Relaxed crystal structures

Ca8Mg5Fe2Si16O48 (C2), relaxed in r2SCAN+U:
{"group": "C2", "cell": {"a": 12.213, "b": 8.932, "c": 16.183, "beta": 94.1}, "sites": [["Ca", "2a", 0, 0, 0], ["Ca", "2b", 0, 0.5092, 0.5], ["Ca", "4c", 0.1121, 0.9122, 0.3872], ["Ca", "4c", 0.1278, 0.3995, 0.877], ["Ca", "4c", 0.2471, 1.0005, 0.7447], ["Mg", "2a", 0, 0.6092, 0], ["Mg", "4c", 0.1264, 0.7916, 0.8749], ["Mg", "4c", 0.2448, 0.1047, 0.249], ["Fe", "4c", 0.1175, 0.2891, 0.3797], ["Si", "4c", 0.0125, 0.6046, 0.2734], ["Si", "4c", 0.0178, 0.1101, 0.7732], ["Si", "4c", 0.1113, 0.2951, 0.1024], ["Si", "4c", 0.1182, 0.7889, 0.6042], ["Si", "4c", 0.1365, 0.7922, 0.1481], ["Si", "4c", 0.1444, 0.3007, 0.6499], ["Si", "4c", 0.2366, 0.1072, 0.9771], ["Si", "4c", 0.2385, 0.61, 0.4756], ["O", "4c", 0.0121, 0.1849, 0.137], ["O", "4c", 0.018, 0.6764, 0.6361], ["O", "4c", 0.0294, 0.7866, 0.0848], ["O", "4c", 0.0334, 0.3135, 0.5911], ["O", "4c", 0.0509, 0.4511, 0.0865], ["O", "4c", 0.0684, 0.9502, 0.5976], ["O", "4c", 0.0751, 0.9524, 0.7897], ["O", "4c", 0.0762, 0.4487, 0.2898], ["O", "4c", 0.0877, 0.1188, 0.2925], ["O", "4c", 0.0953, 0.6079, 0.7893], ["O", "4c", 0.1103, 0.7136, 0.2379], ["O", "4c", 0.1162, 0.2223, 0.74], ["O", "4c", 0.1371, 0.717, 0.5105], ["O", "4c", 0.1377, 0.2178, 0.0119], ["O", "4c", 0.1565, 0.6131, 0.9594], ["O", "4c", 0.1603, 0.1237, 0.4573], ["O", "4c", 0.1773, 0.9501, 0.9619], ["O", "4c", 0.1785, 0.4506, 0.46], ["O", "4c", 0.1943, 0.9505, 0.1626], ["O", "4c", 0.2118, 0.451, 0.6646], ["O", "4c", 0.2181, 0.2884, 0.166], ["O", "4c", 0.2289, 0.7769, 0.6649], ["O", "4c", 0.2375, 0.1841, 0.6143], ["O", "4c", 0.2364, 0.6842, 0.1129]]}

SrFeSi4O10 (P4/ncc), relaxed in r2SCAN+U:
{"group": "P4/ncc", "origin": 2, "cell": {"a": 7.473, "c": 15.618}, "sites": [["Sr", "4b", 0.75, 0.25, 0], ["Fe", "4c", 0.25, 0.25, 0.0856], ["Si", "16g", 0.5087, 0.9264, 0.1507], ["O", "8f", 0.4627, 0.9627, 0.25], ["O", "16g", 0.7109, 0.9982, 0.1317], ["O", "16g", 0.3683, 0.0103, 0.0858]]}

SrNiSi4O10 (P4/ncc), no spin, relaxed in r2SCAN+U:
{"group": "P4/ncc", "origin": 2, "cell": {"a": 7.297, "c": 15.764}, "sites": [["Sr", "4b", 0.75, 0.25, 0], ["Ni", "4c", 0.25, 0.25, 0.0894], ["Si", "16g", 0.5073, 0.9342, 0.1508], ["O", "8f", 0.4673, 0.9673, 0.25], ["O", "16g", 0.7145, 1.0044, 0.1302], ["O", "16g", 0.3618, 0.0203, 0.0871]]}

Sr3Fe2O6 (I4/mmm), relaxed in r2SCAN+U:
{"group": "I4/mmm", "cell": {"a": 3.899, "c": 20.016}, "sites": [["Sr", "2b", 0, 0, 0.5], ["Sr", "4e", 0, 0, 0.3195], ["Fe", "4e", 0, 0, 0.1022], ["O", "8g", 0, 0.5, 0.0843], ["O", "4e", 0, 0, 0.1967]]}

Sr3Fe2O6 (I4/mmm), relaxed in r2SCAN:
{"group": "I4/mmm", "cell": {"a": 3.881, "c": 20.023}, "sites": [["Sr", "2b", 0, 0, 0.5], ["Sr", "4e", 0, 0, 0.3198], ["Fe", "4e", 0, 0, 0.1023], ["O", "8g", 0, 0.5, 0.0845], ["O", "4e", 0, 0, 0.1965]]}

FeInGaO4 (P2/m), relaxed in r2SCAN+U:
{"group": "P2/m", "cell": {"a": 5.879, "b": 3.285, "c": 8.881, "beta": 104.29}, "sites": [["In", "1a", 0, 0, 0], ["In", "1e", 0.5, 0.5, 0], ["Fe", "2m", 0.2084, 0, 0.6477], ["Ga", "2n", 0.7084, 0.5, 0.6442], ["O", "2m", 0.2859, 0, 0.8846], ["O", "2n", 0.788, 0.5, 0.8692], ["O", "2m", 0.142, 0, 0.3788], ["O", "2n", 0.6173, 0.5, 0.3951]]}

Sr3Fe2TiO8 (P4/mmm), relaxed in r2SCAN+U:
{"group": "P4/mmm", "cell": {"a": 3.905, "c": 11.622}, "sites": [["Sr", "1d", 0.5, 0.5, 0.5], ["Sr", "2h", 0.5, 0.5, 0.1733], ["Ti", "1a", 0, 0, 0], ["Fe", "2g", 0, 0, 0.3296], ["O", "2f", 0, 0.5, 0], ["O", "2g", 0, 0, 0.1675], ["O", "4i", 0, 0.5, 0.3561]]}

BaSr2Fe2O6 (I4/mmm), relaxed in r2SCAN+U:
{"group": "I4/mmm", "cell": {"a": 3.929, "c": 20.738}, "sites": [["Ba", "2b", 0, 0, 0.5], ["Sr", "4e", 0, 0, 0.3177], ["Fe", "4e", 0, 0, 0.1088], ["O", "8g", 0, 0.5, 0.0915], ["O", "4e", 0, 0, 0.1992]]}

BaSr11Fe8O24 (C2/m), relaxed in r2SCAN+U:
{"group": "C2/m", "cell": {"a": 11.052, "b": 11.052, "c": 10.474, "beta": 105.29}, "sites": [["Ba", "2a", 0, 0, 0], ["Sr", "2b", 0, 0.5, 0], ["Sr", "4e", 0.25, 0.25, 0], ["Sr", "4i", 0.091, 0, 0.3618], ["Sr", "4i", 0.5903, 0, 0.363], ["Sr", "8j", 0.3404, 0.2495, 0.3616], ["Fe", "4i", 0.3037, 0, 0.2073], ["Fe", "4i", 0.8003, 0, 0.2085], ["Fe", "8j", 0.052, 0.2519, 0.208], ["O", "4i", 0.3519, 0, 0.3938], ["O", "4i", 0.8454, 0, 0.3955], ["O", "8j", 0.0987, 0.2535, 0.3945], ["O", "8j", 0.1713, 0.1272, 0.1765], ["O", "8j", 0.9171, 0.1271, 0.1771], ["O", "8j", 0.4173, 0.1247, 0.1677], ["O", "8j", 0.6668, 0.1246, 0.1683]]}

Ba2SrFe2O6 (I4/mmm), relaxed in r2SCAN+U:
{"group": "I4/mmm", "cell": {"a": 3.971, "c": 20.779}, "sites": [["Sr", "2b", 0, 0, 0.5], ["Ba", "4e", 0, 0, 0.3211], ["Fe", "4e", 0, 0, 0.0974], ["O", "8g", 0, 0.5, 0.0803], ["O", "4e", 0, 0, 0.1891]]}

Ba5SrFe4O12 (Cmmm), relaxed in r2SCAN+U:
{"group": "Cmmm", "cell": {"a": 5.644, "b": 21.126, "c": 5.644}, "sites": [["Ba", "2a", 0, 0, 0], ["Sr", "2c", 0.5, 0, 0.5], ["Ba", "4i", 0, 0.1803, 0], ["Ba", "4j", 0, 0.3204, 0.5], ["Fe", "4i", 0, 0.3993, 0], ["Fe", "4j", 0, 0.1006, 0.5], ["O", "4i", 0, 0.3094, 0], ["O", "4j", 0, 0.1903, 0.5], ["O", "16r", 0.2537, 0.0839, 0.2535]]}

FeIn2SnO6 (Ibca), relaxed in r2SCAN+U:
{"group": "Ibca", "cell": {"a": 10.081, "b": 10.011, "c": 9.92}, "sites": [["Sn", "8b", 0.25, 0.25, 0.25], ["Fe", "8c", 0.469, 0, 0.25], ["In", "8d", 0.25, 0.4661, 0], ["In", "8e", 0, 0.25, 0.4627], ["O", "16f", 0.3837, 0.1621, 0.382], ["O", "16f", 0.3811, 0.3869, 0.1628], ["O", "16f", 0.1585, 0.3817, 0.3839]]}

BaSr11Fe8O24 (Cm), relaxed in r2SCAN+U:
{"group": "Cm", "cell": {"a": 11.051, "b": 11.051, "c": 10.433, "beta": 105.36}, "sites": [["Ba", "2a", 0.0913, 0, 0.3649], ["Sr", "2a", -0.0001, 0, 0.0009], ["Sr", "2a", 0.5002, 0, -0.0007], ["Sr", "4b", 0.25, 0.2503, -0.0002], ["Sr", "2a", 0.9089, 0, 0.6405], ["Sr", "2a", 0.5907, 0, 0.3628], ["Sr", "2a", 0.4115, 0, 0.6405], ["Sr", "4b", 0.3401, 0.25, 0.3602], ["Sr", "4b", 0.6601, 0.2487, 0.6405], ["Fe", "2a", 0.3029, 0, 0.2034], ["Fe", "2a", 0.6991, 0, 0.7959], ["Fe", "2a", 0.7989, 0, 0.2036], ["Fe", "2a", 0.2001, 0, 0.8009], ["Fe", "4b", 0.0509, 0.252, 0.2034], ["Fe", "4b", 0.9489, 0.2499, 0.7957], ["O", "2a", 0.3548, 0, 0.3922], ["O", "2a", 0.6524, 0, 0.6083], ["O", "2a", 0.8413, 0, 0.3921], ["O", "2a", 0.1532, 0, 0.615], ["O", "4b", 0.0981, 0.2567, 0.3921], ["O", "4b", 0.9018, 0.2496, 0.6071], ["O", "4b", 0.1683, 0.1263, 0.1679], ["O", "4b", 0.8328, 0.1248, 0.8309], ["O", "4b", 0.9156, 0.1263, 0.1678], ["O", "4b", 0.0829, 0.1253, 0.8337], ["O", "4b", 0.4167, 0.1248, 0.1658], ["O", "4b", 0.5826, 0.125, 0.83], ["O", "4b", 0.6662, 0.1247, 0.1657], ["O", "4b", 0.3335, 0.1255, 0.8326]]}

BaSr11Fe8O24 (P4mm), relaxed in r2SCAN+U:
{"group": "P4mm", "cell": {"a": 3.908, "c": 40.239}, "sites": [["Ba", "1b", 0.5, 0.5, 0.0933], ["Sr", "1b", 0.5, 0.5, 0.0003], ["Sr", "1b", 0.5, 0.5, 0.9107], ["Sr", "1a", 0, 0, 0.1649], ["Sr", "1a", 0, 0, 0.2552], ["Sr", "1a", 0, 0, 0.3448], ["Sr", "1b", 0.5, 0.5, 0.4139], ["Sr", "1b", 0.5, 0.5, 0.5035], ["Sr", "1b", 0.5, 0.5, 0.5931], ["Sr", "1a", 0, 0, 0.6623], ["Sr", "1a", 0, 0, 0.7519], ["Sr", "1a", 0, 0, 0.8415], ["Fe", "1a", 0, 0, 0.0515], ["Fe", "1a", 0, 0, 0.9494], ["Fe", "1b", 0.5, 0.5, 0.2047], ["Fe", "1b", 0.5, 0.5, 0.3059], ["Fe", "1a", 0, 0, 0.4527], ["Fe", "1a", 0, 0, 0.5542], ["Fe", "1b", 0.5, 0.5, 0.701], ["Fe", "1b", 0.5, 0.5, 0.8026], ["O", "1a", 0, 0, 0.0995], ["O", "1a", 0, 0, 0.9024], ["O", "1b", 0.5, 0.5, 0.1579], ["O", "1b", 0.5, 0.5, 0.3527], ["O", "1a", 0, 0, 0.4057], ["O", "1a", 0, 0, 0.6011], ["O", "1b", 0.5, 0.5, 0.6541], ["O", "1b", 0.5, 0.5, 0.8495], ["O", "2c", 0.5, 0, 0.0418], ["O", "2c", 0.5, 0, 0.9582], ["O", "2c", 0.5, 0, 0.2131], ["O", "2c", 0.5, 0, 0.2969], ["O", "2c", 0.5, 0, 0.4615], ["O", "2c", 0.5, 0, 0.5453], ["O", "2c", 0.5, 0, 0.7098], ["O", "2c", 0.5, 0, 0.7937]]}
